Relaxed structures from a DFT study of these cases:
- MoO2Cl2 adsorbed on a full inhibitor layer of acetylacetone (enol) (bound by Hacac → C5H7O2* + H*; 2.6 per nm²) on bare C54-TiSi2(001)
- the reaction MoO2Cl2 → MoO2Cl* + Cl* at a full inhibitor layer of acetylacetone (enol) (bound by Hacac → C5H7O2* + H*; 2.6 per nm²) on bare C54-TiSi2(001)
- MoO2Cl2 adsorbed on a full inhibitor layer of acetylacetone (enol) (bound by Hacac → C5H7O2* + H*; 2.6 per nm²), less one molecule per cell, on bare C54-TiSi2(001)

They can include metastable forms and reference structures, such as a clean host or a free molecule. Learned potentials proposed many of the starting structures, and made any amorphous part.

A slab (C15Cl2H24MoO8Si64Ti32), relaxed in r2SCAN+rVV10 with the first 48 atoms held:
146
Lattice="12.5473 0 0 -1.763 12.492 0 0 0 25" pbc="T T F"
Si 4.962 0.254 6
Ti 2.242 0.781 6
Si 12.07 1.307 6
Si 9.447 1.816 6
Ti 6.727 2.342 6
Si 4.008 2.869 6
Si 1.384 3.377 6
Ti 11.212 3.904 6
Si 8.493 4.43 6
Si 5.869 4.939 6
Ti 3.15 5.465 6
Si 0.43 5.992 6
Si 10.354 6.5 6
Ti 7.634 7.027 6
Si 4.915 7.553 6
Si 2.292 8.062 6
Ti -0.428 8.588 6
Si 9.4 9.115 6
Si 6.776 9.623 6
Ti 4.057 10.15 6
Si 1.338 10.676 6
Si -1.286 11.184 6
Ti 8.542 11.711 6
Si 5.822 12.238 6
Ti 0 0 8.127
Si 9.828 0.527 8.127
Si 7.204 1.035 8.127
Ti 4.485 1.562 8.127
Si 1.765 2.088 8.127
Si 11.689 2.596 8.127
Ti 8.97 3.123 8.127
Si 6.25 3.65 8.127
Si 3.627 4.158 8.127
Ti 0.907 4.684 8.127
Si 10.735 5.211 8.127
Si 8.112 5.719 8.127
Ti 5.392 6.246 8.127
Si 2.673 6.773 8.127
Si 0.049 7.281 8.127
Ti 9.877 7.808 8.127
Si 7.158 8.334 8.127
Si 4.534 8.842 8.127
Ti 1.815 9.369 8.127
Si -0.905 9.896 8.127
Si 9.019 10.404 8.127
Ti 6.299 10.931 8.127
Si 3.58 11.457 8.127
Si 0.956 11.965 8.127
Si 3.603 0.458 10.236
Si 5.366 2.674 10.233
Si 0.018 3.584 10.238
Si 1.793 5.78 10.219
Ti 3.598 7.811 10.227
Si 5.419 9.801 10.24
Si 0.929 1.013 10.29
Ti 10.762 1.556 10.272
Si 8.055 2.105 10.289
Ti 2.699 3.124 10.326
Si 9.877 4.154 10.289
Ti 7.162 4.707 10.275
Si 4.456 5.263 10.338
Ti 11.654 6.251 10.336
Si 8.926 6.778 10.313
Si 6.337 7.311 10.317
Si 0.878 8.335 10.28
Si 10.774 8.924 10.258
Ti 8.095 9.374 10.287
Si 2.782 10.354 10.319
Ti 0.037 10.915 10.286
Si 9.849 11.456 10.308
Si 7.232 11.959 10.308
Ti 4.52 12.489 10.328
Si 5.721 1.516 12.261
Si 3.152 1.573 12.272
Si -0.334 4.732 12.268
Si 2.24 4.673 12.254
Si 11.105 7.76 12.292
Si 5.011 10.959 12.256
Si -0.554 12.23 12.345
Si 10.256 2.901 12.351
Si 7.677 3.359 12.354
Si 4.066 6.608 12.426
Si 3.075 9.007 12.41
Si 7.607 10.714 12.435
Si 11.127 0.331 12.48
Ti 8.397 0.773 12.537
Si 6.808 5.93 12.48
Ti 1.258 7.026 12.526
Si 8.566 8.091 12.463
Si 0.539 9.654 12.462
Ti 0.486 2.317 12.551
Ti 4.888 3.921 12.558
Ti 9.544 5.489 12.555
Ti 10.225 10.173 12.619
Ti 2.333 11.694 12.551
Ti 5.948 8.596 12.779
H 6.185 5.032 13.642
H 11.674 1.219 13.682
H 0.973 10.582 13.682
O 7.642 0.667 14.313
O 1.292 2.633 14.324
O 4.035 3.682 14.321
O 0.587 6.792 14.328
O 3.13 12.036 14.322
O 10.293 5.619 14.352
O 6.102 8.707 14.576
Mo 7.972 9.19 14.716
Cl 10.284 10.343 14.979
O 8.635 7.761 15.333
C 4.925 0.021 15.504
C 7.273 0.986 15.494
C 1.408 2.89 15.569
C 3.77 3.821 15.562
C 10.543 5.722 15.597
C 0.377 6.666 15.582
H 8.452 2.713 15.722
H 2.86 0.391 15.781
H 11.898 3.106 16.024
H 8.529 5.156 15.998
H 5.098 5.422 16.005
C 6.025 0.691 16.057
C 2.553 3.45 16.156
C -0.798 6.177 16.16
H 2.407 6.52 16.175
H 1.749 8.142 16.249
Cl 7.316 10.933 16.191
H 9.217 1.231 16.292
H -0.016 1.491 16.301
C 8.273 1.781 16.269
H 5.764 3.822 16.287
H 1.621 11.298 16.32
C 1.903 12.354 16.3
C 0.215 2.556 16.411
C 4.858 4.427 16.395
C 9.463 5.28 16.541
C 1.518 7.093 16.454
H 9.746 4.331 17.009
H 5.894 1.026 17.077
H 2.489 3.62 17.223
H -0.793 6.169 17.242
H 3.754 0.242 17.315
H 7.947 2.004 17.283
H 9.321 6.017 17.331
H 4.593 4.502 17.447
H 0.358 2.795 17.462
H 1.314 6.963 17.514

A slab (C15Cl2H24MoO8Si64Ti32), relaxed in r2SCAN+rVV10 with the first 48 atoms held:
146
Lattice="12.5473 0 0 -1.763 12.492 0 0 0 25" pbc="T T F"
Si 4.962 0.254 6
Ti 2.242 0.781 6
Si 12.07 1.307 6
Si 9.447 1.816 6
Ti 6.727 2.342 6
Si 4.008 2.869 6
Si 1.384 3.377 6
Ti 11.212 3.904 6
Si 8.493 4.43 6
Si 5.869 4.939 6
Ti 3.15 5.465 6
Si 0.43 5.992 6
Si 10.354 6.5 6
Ti 7.634 7.027 6
Si 4.915 7.553 6
Si 2.292 8.062 6
Ti -0.428 8.588 6
Si 9.4 9.115 6
Si 6.776 9.623 6
Ti 4.057 10.15 6
Si 1.338 10.676 6
Si -1.286 11.184 6
Ti 8.542 11.711 6
Si 5.822 12.238 6
Ti 0 0 8.127
Si 9.828 0.527 8.127
Si 7.204 1.035 8.127
Ti 4.485 1.562 8.127
Si 1.765 2.088 8.127
Si 11.689 2.596 8.127
Ti 8.97 3.123 8.127
Si 6.25 3.65 8.127
Si 3.627 4.158 8.127
Ti 0.907 4.684 8.127
Si 10.735 5.211 8.127
Si 8.112 5.719 8.127
Ti 5.392 6.246 8.127
Si 2.673 6.773 8.127
Si 0.049 7.281 8.127
Ti 9.877 7.808 8.127
Si 7.158 8.334 8.127
Si 4.534 8.842 8.127
Ti 1.815 9.369 8.127
Si -0.905 9.896 8.127
Si 9.019 10.404 8.127
Ti 6.299 10.931 8.127
Si 3.58 11.457 8.127
Si 0.956 11.965 8.127
Si 3.602 0.468 10.238
Si 5.375 2.671 10.235
Si 0.02 3.585 10.233
Si 1.794 5.777 10.214
Ti 3.587 7.822 10.236
Si 10.738 8.954 10.235
Si 5.406 9.82 10.244
Ti 6.281 0.007 10.328
Si 0.912 1.019 10.294
Ti 10.747 1.542 10.287
Si 8.052 2.102 10.298
Ti 2.696 3.131 10.317
Si 9.886 4.16 10.288
Ti 7.173 4.7 10.28
Si 4.453 5.265 10.329
Ti 11.65 6.259 10.314
Si 8.935 6.781 10.306
Si 6.322 7.294 10.307
Si 0.87 8.342 10.291
Ti 8.076 9.368 10.264
Si 2.769 10.379 10.3
Si 9.83 11.453 10.304
Si 7.249 11.951 10.304
Ti 0.024 10.924 10.373
Si 2.25 4.668 12.24
Si -0.32 4.767 12.242
Si 11.237 7.834 12.245
Si 5.784 1.537 12.268
Si 3.206 1.612 12.263
Si 10.35 2.93 12.347
Si 5.052 10.984 12.271
Si 7.728 3.368 12.368
Si 4.077 6.612 12.409
Si 8.573 8.052 12.41
Si 3.056 9.076 12.399
Si 7.59 10.626 12.4
Si -0.555 12.35 12.397
Si 11.158 0.311 12.483
Ti 0.566 2.386 12.528
Ti 9.552 5.5 12.538
Si 6.773 5.941 12.469
Ti 1.269 6.994 12.513
Ti 2.439 11.763 12.516
Ti 8.486 0.8 12.568
Ti 4.9 3.933 12.55
Ti 5.928 8.58 12.628
Si 0.568 9.611 12.617
Ti 10.164 10.161 12.724
H 10.204 0.653 13.712
H 6.205 5.046 13.663
H 0.381 9.968 14.072
O 7.546 0.595 14.316
O 1.218 2.618 14.348
O 4.025 3.621 14.311
O 10.354 5.647 14.295
O 0.65 6.73 14.335
O 2.983 11.934 14.347
O 10.087 10.093 14.527
Mo 8.223 9.595 14.703
Cl 5.944 8.43 14.997
O 7.584 11.043 15.293
C 3.926 3.318 15.545
C 10.726 5.327 15.477
C 0.55 6.272 15.523
C 7.352 0.498 15.567
C 1.537 2.435 15.571
C 3.246 11.977 15.601
H 9.496 3.63 15.697
H 9.353 1.137 15.928
H 5.993 3.072 15.923
H 2.617 5.963 15.865
H 0.206 0.835 15.986
C -0.574 5.616 16.045
C 2.778 2.763 16.137
Cl 8.92 7.919 16.224
H 1.891 10.451 16.18
C 4.427 12.458 16.163
C 9.718 4.545 16.257
H 5.37 4.659 16.34
H 8.793 5.125 16.313
H 1.249 12.075 16.313
C 0.469 1.809 16.415
H 12.115 2.427 16.362
C 5.142 3.589 16.376
C 1.774 6.448 16.368
H 2.019 7.511 16.428
C 8.419 1.031 16.477
C 2.145 11.47 16.481
H 8.113 2.009 16.864
H -0.463 5.286 17.069
H 2.867 2.553 17.195
H 4.458 12.423 17.244
H 8.573 0.365 17.326
H 10.057 4.292 17.259
H 5.031 3.272 17.411
H 1.66 6.04 17.369
H 0.766 1.681 17.453
H 2.408 11.488 17.536

A slab (C15H24O6Si64Ti32), relaxed in r2SCAN+rVV10 with the first 48 atoms held:
141
Lattice="12.5473 0 0 -1.763 12.492 0 0 0 25" pbc="T T F"
Si 4.962 0.254 6
Ti 2.242 0.781 6
Si 12.07 1.307 6
Si 9.447 1.816 6
Ti 6.727 2.342 6
Si 4.008 2.869 6
Si 1.384 3.377 6
Ti 11.212 3.904 6
Si 8.493 4.43 6
Si 5.869 4.939 6
Ti 3.15 5.465 6
Si 0.43 5.992 6
Si 10.354 6.5 6
Ti 7.634 7.027 6
Si 4.915 7.553 6
Si 2.292 8.062 6
Ti -0.428 8.588 6
Si 9.4 9.115 6
Si 6.776 9.623 6
Ti 4.057 10.15 6
Si 1.338 10.676 6
Si -1.286 11.184 6
Ti 8.542 11.711 6
Si 5.822 12.238 6
Ti 0 0 8.127
Si 9.828 0.527 8.127
Si 7.204 1.035 8.127
Ti 4.485 1.562 8.127
Si 1.765 2.088 8.127
Si 11.689 2.596 8.127
Ti 8.97 3.123 8.127
Si 6.25 3.65 8.127
Si 3.627 4.158 8.127
Ti 0.907 4.684 8.127
Si 10.735 5.211 8.127
Si 8.112 5.719 8.127
Ti 5.392 6.246 8.127
Si 2.673 6.773 8.127
Si 0.049 7.281 8.127
Ti 9.877 7.808 8.127
Si 7.158 8.334 8.127
Si 4.534 8.842 8.127
Ti 1.815 9.369 8.127
Si -0.905 9.896 8.127
Si 9.019 10.404 8.127
Ti 6.299 10.931 8.127
Si 3.58 11.457 8.127
Si 0.956 11.965 8.127
Si 3.612 0.458 10.237
Si 5.378 2.662 10.239
Si 0.016 3.598 10.238
Si 1.787 5.791 10.221
Ti 3.596 7.812 10.242
Si 10.766 8.909 10.211
Si 5.398 9.831 10.216
Si 0.92 1.032 10.289
Ti 10.744 1.548 10.315
Si 8.061 2.093 10.293
Ti 2.697 3.133 10.32
Si 9.874 4.175 10.281
Ti 7.177 4.698 10.303
Si 4.447 5.263 10.344
Ti 11.643 6.266 10.323
Si 8.924 6.787 10.327
Si 6.33 7.28 10.261
Si 0.883 8.343 10.299
Ti 8.088 9.371 10.256
Si 2.763 10.374 10.315
Si 9.84 11.479 10.252
Si 7.232 11.926 10.343
Ti 4.53 12.486 10.34
Ti 0.019 10.932 10.359
Si 2.252 4.676 12.244
Si 5.773 1.517 12.269
Si 3.197 1.598 12.263
Si 10.334 2.975 12.346
Si -0.323 4.778 12.254
Si 11.196 7.837 12.26
Si 5.1 10.954 12.268
Si 7.724 3.335 12.368
Si 8.574 8.125 12.448
Ti 5.843 8.54 12.397
Si 3.089 9.054 12.43
Ti 10.268 10.189 12.369
Si -0.567 12.348 12.384
Si 11.108 0.189 12.484
Ti 0.566 2.403 12.516
Ti 9.531 5.504 12.526
Si 6.653 5.974 12.466
Si 4.031 6.648 12.46
Ti 1.259 7.007 12.525
Si 7.66 10.562 12.464
Ti 2.436 11.756 12.51
Ti 8.498 0.818 12.568
Ti 4.884 3.888 12.551
Si 0.516 9.624 12.589
H 10.235 0.678 13.725
H 6.157 5.027 13.66
H 0.268 9.997 14.05
O 7.626 0.43 14.32
O 3.996 3.562 14.318
O 10.23 5.72 14.332
O 0.583 6.725 14.347
O 3.036 11.879 14.348
O 1.159 2.588 14.361
C 7.529 0.077 15.543
C 3.931 3.134 15.516
C 10.605 5.417 15.518
C 0.482 6.243 15.522
C 1.493 2.398 15.578
C 3.347 11.764 15.582
H 5.94 2.531 15.785
H 9.271 3.802 15.815
H 2.508 5.714 15.815
H 0.06 0.899 16.032
H 7.757 12.004 15.993
C 2.765 2.628 16.12
C -0.675 5.654 16.065
H 1.878 10.315 16.081
C 4.603 12.054 16.136
H 9.197 1.222 16.205
C 5.214 3.179 16.29
H 5.621 4.193 16.254
C 9.559 4.722 16.337
C 1.739 6.295 16.337
C 8.775 0.226 16.364
C 0.396 1.855 16.447
H 12.088 2.535 16.398
H 8.662 5.346 16.38
H 2.103 7.325 16.379
H 1.396 11.972 16.387
C 2.236 11.276 16.462
H -0.562 5.316 17.088
H 2.87 2.364 17.164
H 4.686 11.848 17.195
H 5.102 2.854 17.322
H 9.891 4.485 17.346
H 1.612 5.904 17.344
H 8.61 0.052 17.425
H 0.7 1.72 17.483
H 2.535 11.174 17.503

A slab (C15Cl2H24MoO8Si64Ti32), relaxed in r2SCAN+rVV10 with the first 48 atoms held:
146
Lattice="12.5473 0 0 -1.763 12.492 0 0 0 25" pbc="T T F"
Si 4.962 0.254 6
Ti 2.242 0.781 6
Si 12.07 1.307 6
Si 9.447 1.816 6
Ti 6.727 2.342 6
Si 4.008 2.869 6
Si 1.384 3.377 6
Ti 11.212 3.904 6
Si 8.493 4.43 6
Si 5.869 4.939 6
Ti 3.15 5.465 6
Si 0.43 5.992 6
Si 10.354 6.5 6
Ti 7.634 7.027 6
Si 4.915 7.553 6
Si 2.292 8.062 6
Ti -0.428 8.588 6
Si 9.4 9.115 6
Si 6.776 9.623 6
Ti 4.057 10.15 6
Si 1.338 10.676 6
Si -1.286 11.184 6
Ti 8.542 11.711 6
Si 5.822 12.238 6
Ti 0 0 8.127
Si 9.828 0.527 8.127
Si 7.204 1.035 8.127
Ti 4.485 1.562 8.127
Si 1.765 2.088 8.127
Si 11.689 2.596 8.127
Ti 8.97 3.123 8.127
Si 6.25 3.65 8.127
Si 3.627 4.158 8.127
Ti 0.907 4.684 8.127
Si 10.735 5.211 8.127
Si 8.112 5.719 8.127
Ti 5.392 6.246 8.127
Si 2.673 6.773 8.127
Si 0.049 7.281 8.127
Ti 9.877 7.808 8.127
Si 7.158 8.334 8.127
Si 4.534 8.842 8.127
Ti 1.815 9.369 8.127
Si -0.905 9.896 8.127
Si 9.019 10.404 8.127
Ti 6.299 10.931 8.127
Si 3.58 11.457 8.127
Si 0.956 11.965 8.127
Si 3.601 0.457 10.231
Si 5.375 2.667 10.235
Si 0.027 3.576 10.233
Si 1.799 5.775 10.225
Ti 3.607 7.806 10.218
Si 5.403 9.823 10.247
Si 0.925 1.009 10.295
Ti 10.765 1.547 10.272
Si 8.056 2.099 10.295
Ti 2.708 3.123 10.325
Si 9.877 4.152 10.284
Ti 7.168 4.701 10.276
Si 4.454 5.255 10.334
Ti 11.657 6.245 10.33
Si 8.937 6.788 10.307
Si 6.33 7.298 10.309
Si 0.877 8.323 10.274
Si 10.76 8.943 10.251
Ti 8.082 9.372 10.287
Si 2.774 10.349 10.326
Ti 0.041 10.91 10.295
Si 9.841 11.446 10.313
Si 7.246 11.966 10.319
Ti 4.519 12.487 10.329
Si 5.721 1.51 12.265
Si 3.158 1.572 12.267
Si 10.254 2.9 12.343
Si -0.349 4.719 12.26
Si 2.221 4.655 12.258
Si 11.154 7.777 12.269
Si 5.062 10.987 12.276
Si -0.543 12.251 12.35
Si 7.678 3.358 12.359
Si 4.06 6.616 12.417
Si 8.563 8.039 12.436
Si 3.131 8.983 12.411
Si 11.115 0.343 12.494
Ti 9.543 5.485 12.54
Si 6.776 5.952 12.462
Ti 1.272 7.019 12.526
Si 0.612 9.625 12.45
Si 7.611 10.651 12.47
Ti 8.397 0.773 12.567
Ti 0.494 2.315 12.56
Ti 4.895 3.915 12.556
Ti 5.919 8.579 12.64
Ti 2.329 11.689 12.551
Ti 10.222 10.155 12.729
H 6.183 5.068 13.646
H 11.679 1.281 13.664
H 1.013 10.587 13.664
O 1.363 2.524 14.332
O 4.086 3.593 14.336
O 10.346 5.58 14.305
O 0.62 6.696 14.342
O 3.21 11.946 14.297
O 7.711 0.661 14.385
O 10.139 10.065 14.535
Mo 8.273 9.587 14.72
Cl 5.947 8.467 15.011
O 7.649 11.023 15.364
C 1.727 2.122 15.489
C 4.07 3.091 15.511
C 10.745 5.197 15.457
C 0.584 6.098 15.47
C 3.521 11.692 15.51
C 7.52 0.402 15.621
H 9.433 3.558 15.627
H 2.632 5.614 15.635
H 0.58 0.345 15.661
H 6.159 2.837 15.706
H 2.563 9.832 15.763
C -0.526 5.421 15.992
H 9.497 1.046 16.07
C 2.975 2.413 16.065
C 4.664 12.187 16.144
C 0.743 1.27 16.228
C 9.739 4.415 16.237
C 1.869 6.119 16.238
Cl 8.937 7.818 16.157
H 1.555 11.207 16.181
H -0.222 1.782 16.265
C 5.336 3.252 16.294
C 2.571 10.81 16.257
H 5.547 4.319 16.418
H 8.854 5.04 16.385
H 2.205 7.152 16.359
C 8.539 0.945 16.577
H 8.212 1.932 16.921
H -0.374 5 16.977
H 3.126 2.028 17.065
H 1.07 1.021 17.235
H 10.116 4.071 17.198
H 1.794 5.636 17.209
H 4.739 11.961 17.199
H 5.299 2.767 17.267
H 2.847 10.681 17.301
H 8.65 0.299 17.445
